Relaxed structures from a DFT study of the basal 30° Shockley partial in AlN (P63mc)

They can include metastable forms and reference structures, such as a clean host or a free molecule. Learned potentials proposed many of the starting structures, and made any amorphous part.

A clean dipole's atoms and cell (142 Al and 142 N atoms), relaxed in r2SCAN:
284
Lattice="16.4677 -14.9379 0.5829 15.8123 14.9379 -0.7444 0 0 6.2138" pbc="T T T"
Al 23.158 7.708 -0.421
Al 19.586 5.259 -0.276
N 8.802 7.161 -0.312
N 19.571 7.152 -0.31
Al 17.779 7.746 -0.251
Al 19.586 10.216 -0.293
N 14.24 2.193 -0.151
Al 12.436 2.781 -0.17
Al 17.837 2.781 -0.176
N 12.404 4.678 -0.233
N 17.795 4.675 -0.223
Al 14.199 5.276 -0.211
N 14.186 7.173 -0.225
Al 12.394 7.782 -0.237
N 17.796 9.637 -0.23
N 12.404 9.683 -0.212
Al 14.21 10.268 -0.196
Al 17.876 12.719 -0.162
N 17.929 -0.294 -0.066
Al 14.32 0.297 -0.065
Al 19.714 0.293 -0.091
N 14.259 12.16 -0.13
N 19.824 -2.775 0.049
Al 12.636 -2.195 0.048
Al 18.014 -2.191 0.01
N 12.53 -0.297 -0.032
Al 8.872 0.215 0.005
N 9.115 -2.824 0.14
Al 23.456 -2.123 0.121
N 23.481 -5.264 0.17
Al 9.118 -4.726 0.203
N 7.342 -5.323 0.317
Al 25.279 -4.609 0.289
Al 7.351 -2.249 0.281
N 25.256 -2.704 0.371
Al 28.93 -2.134 0.448
N 3.835 -2.833 0.483
N 29.119 -0.248 0.635
Al 27.321 0.419 0.583
N 2.237 -0.323 0.743
Al 5.889 0.209 0.701
Al 0.459 0.306 0.781
N 27.589 2.277 0.867
N 6.053 2.101 1.01
Al 4.251 2.759 0.963
Al 25.84 2.885 0.984
N 25.85 4.767 1.091
Al 6.102 5.248 1.093
N 9.702 4.644 1.244
Al 22.257 5.268 1.195
N 22.252 7.161 1.155
Al 20.463 7.736 1.237
Al 9.704 7.788 1.249
N 20.476 9.628 1.249
Al 22.418 0.356 1.299
N 22.312 2.213 1.253
Al 9.718 2.74 1.316
Al 20.513 2.788 1.334
N 15.1 4.681 1.346
N 20.472 4.677 1.284
Al 11.5 5.269 1.312
Al 16.893 5.267 1.328
N 11.489 7.171 1.307
N 16.881 7.16 1.306
Al 15.089 7.765 1.328
N 15.108 9.658 1.35
Al 16.907 10.238 1.332
Al 11.5 10.327 1.331
N 11.529 2.181 1.387
N 16.941 2.193 1.385
Al 15.14 2.785 1.395
N 16.972 12.128 1.384
Al 15.189 12.746 1.431
N 17.092 -12.733 1.509
Al 15.314 -12.107 1.543
N 15.228 -0.29 1.497
N 20.636 -0.274 1.495
Al 11.618 0.286 1.512
Al 17.016 0.297 1.474
N 20.768 -10.281 1.607
N 15.376 -10.216 1.604
Al 17.168 -9.641 1.589
N 17.184 -7.747 1.616
Al 15.391 -7.147 1.628
N 15.376 -5.254 1.621
N 20.775 -5.271 1.639
Al 17.165 -4.672 1.606
N 11.761 -2.791 1.613
N 17.119 -2.777 1.566
Al 15.318 -2.186 1.566
Al 20.731 -2.169 1.598
N 9.829 -0.33 1.571
Al 11.81 -9.606 1.692
N 22.576 -7.781 1.717
N 11.82 -7.721 1.683
Al 20.78 -7.176 1.651
N 10.013 -5.292 1.748
Al 11.792 -4.69 1.669
Al 22.568 -4.67 1.703
N 22.546 -2.748 1.704
Al 9.977 -2.224 1.675
Al 10.012 -7.196 1.751
N 26.173 -5.238 1.846
N 6.489 -2.841 1.845
Al 6.452 -4.744 1.873
Al 26.15 -2.039 1.944
N 27.959 -2.683 1.993
Al 4.722 -2.245 2.036
N 4.929 -0.362 2.237
N 31.83 -0.297 2.155
N 26.272 -0.025 2.225
Al 30.053 0.339 2.183
N 24.995 0.655 2.243
Al 3.154 0.281 2.317
Al 28.468 2.858 2.422
N 3.321 2.174 2.495
N 25.023 2.087 2.575
Al 6.992 2.718 2.612
N 7.001 4.629 2.647
Al 24.944 5.333 2.612
N 23.181 4.662 2.741
Al 23.142 7.756 2.687
Al 23.2 2.77 2.78
Al 8.802 5.253 2.781
Al 19.573 5.262 2.833
N 8.801 7.163 2.794
N 19.566 7.154 2.799
Al 19.587 10.216 2.814
N 8.787 2.12 2.867
N 19.622 2.194 2.894
Al 12.437 2.781 2.937
Al 17.828 2.784 2.932
N 12.405 4.678 2.875
N 17.786 4.677 2.884
Al 14.2 5.276 2.895
N 14.186 7.174 2.881
Al 17.776 7.747 2.857
Al 12.394 7.784 2.86
N 17.795 9.638 2.878
N 12.404 9.687 2.873
Al 14.213 10.265 2.907
Al 17.876 12.718 2.946
N 17.92 -0.294 3.034
Al 14.321 0.297 3.043
Al 19.704 0.305 3.011
N 14.242 2.193 2.956
N 14.267 12.154 2.969
N 14.423 -12.704 3.089
Al 17.999 -12.135 3.077
N 18.062 -10.243 3.138
N 14.434 -2.773 3.127
N 19.821 -2.782 3.144
Al 18.015 -2.189 3.114
N 12.531 -0.298 3.075
Al 8.87 0.214 3.112
N 12.712 -10.194 3.223
Al 19.865 -9.673 3.161
Al 14.49 -9.619 3.167
N 19.876 -7.773 3.196
N 14.501 -7.728 3.184
Al 18.082 -7.163 3.171
Al 12.704 -7.146 3.231
N 12.692 -5.255 3.223
N 18.069 -5.266 3.163
Al 14.476 -4.669 3.174
Al 19.862 -4.677 3.184
N 9.119 -2.828 3.246
Al 12.636 -2.196 3.155
N 9.117 -7.729 3.33
Al 23.484 -7.166 3.277
N 23.486 -5.249 3.271
Al 9.124 -4.732 3.309
Al 23.443 -2.328 3.293
N 7.337 -5.295 3.425
Al 25.293 -4.622 3.399
Al 7.351 -2.262 3.388
N 25.26 -2.678 3.478
N 3.836 -2.833 3.59
Al 28.942 -2.15 3.575
N 29.135 -0.262 3.699
Al 5.891 0.208 3.807
Al 27.367 0.404 3.845
N 2.236 -0.324 3.852
Al 0.457 0.305 3.89
N 27.605 2.275 3.982
N 6.053 2.101 4.117
Al 4.251 2.761 4.07
N 25.852 4.731 4.1
Al 25.843 2.822 4.178
Al 6.103 5.25 4.198
N 22.249 7.163 4.241
N 22.311 2.155 4.331
Al 22.255 5.274 4.289
Al 20.462 7.739 4.342
Al 9.718 2.741 4.423
Al 20.517 2.776 4.425
N 9.704 4.646 4.35
N 20.474 4.668 4.376
Al 11.501 5.274 4.419
Al 16.893 5.268 4.438
N 11.492 7.18 4.413
N 16.88 7.161 4.414
Al 9.702 7.786 4.357
Al 15.088 7.765 4.436
N 20.477 9.63 4.357
Al 16.905 10.237 4.44
Al 11.517 10.292 4.44
N 11.529 2.18 4.494
N 16.942 2.191 4.496
Al 15.14 2.785 4.504
N 15.1 4.68 4.454
N 15.103 9.659 4.459
N 16.969 12.129 4.492
Al 15.184 12.742 4.54
N 17.091 -12.734 4.617
N 15.231 -0.29 4.606
N 20.591 -0.299 4.563
Al 11.618 0.286 4.619
Al 17.02 0.295 4.581
Al 22.376 0.293 4.62
Al 15.313 -12.108 4.65
N 20.768 -10.278 4.713
N 15.376 -10.216 4.714
Al 17.168 -9.641 4.697
N 17.186 -7.747 4.724
Al 15.392 -7.147 4.734
N 15.378 -5.253 4.728
N 20.759 -5.287 4.748
Al 17.167 -4.673 4.713
N 11.761 -2.79 4.721
N 17.123 -2.776 4.673
Al 15.32 -2.187 4.673
Al 20.718 -2.19 4.702
N 9.829 -0.331 4.678
Al 11.807 -9.618 4.778
N 22.576 -7.776 4.822
N 11.817 -7.728 4.788
Al 20.774 -7.184 4.758
Al 11.793 -4.688 4.779
Al 22.556 -4.708 4.824
N 22.508 -2.827 4.803
Al 9.976 -2.224 4.782
Al 10.014 -7.19 4.883
N 10.014 -5.288 4.864
N 26.172 -5.242 4.954
Al 6.452 -4.743 4.989
N 6.49 -2.841 4.957
N 28.023 -2.776 5.096
Al 4.723 -2.245 5.144
Al 26.234 -2.027 5.096
N 4.93 -0.362 5.344
N 26.559 -0.259 5.301
N 31.816 -0.298 5.263
Al 30.036 0.335 5.297
Al 3.155 0.282 5.423
Al 28.473 2.871 5.534
N 3.322 2.175 5.602
N 24.951 2.554 5.699
Al 6.992 2.719 5.719
Al 24.931 5.164 5.707
N 7.001 4.63 5.754
N 23.094 4.719 5.844
Al 23.204 2.81 5.869
Al 8.802 5.252 5.889
N 8.787 2.121 5.974
N 19.639 2.189 6.002
N 23.173 -0.359 6.083
N 14.42 -12.706 6.197
Al 18 -12.135 6.183
N 18.063 -10.243 6.245
N 14.433 -2.774 6.234
N 12.695 -10.184 6.333
Al 19.866 -9.673 6.27
Al 14.484 -9.617 6.274
N 19.877 -7.774 6.307
N 14.501 -7.728 6.29
Al 18.083 -7.163 6.279
Al 12.705 -7.15 6.335
N 12.694 -5.257 6.328
N 18.07 -5.264 6.271
Al 14.476 -4.669 6.28
Al 19.862 -4.675 6.294
N 9.128 -7.81 6.431
Al 23.483 -7.171 6.39
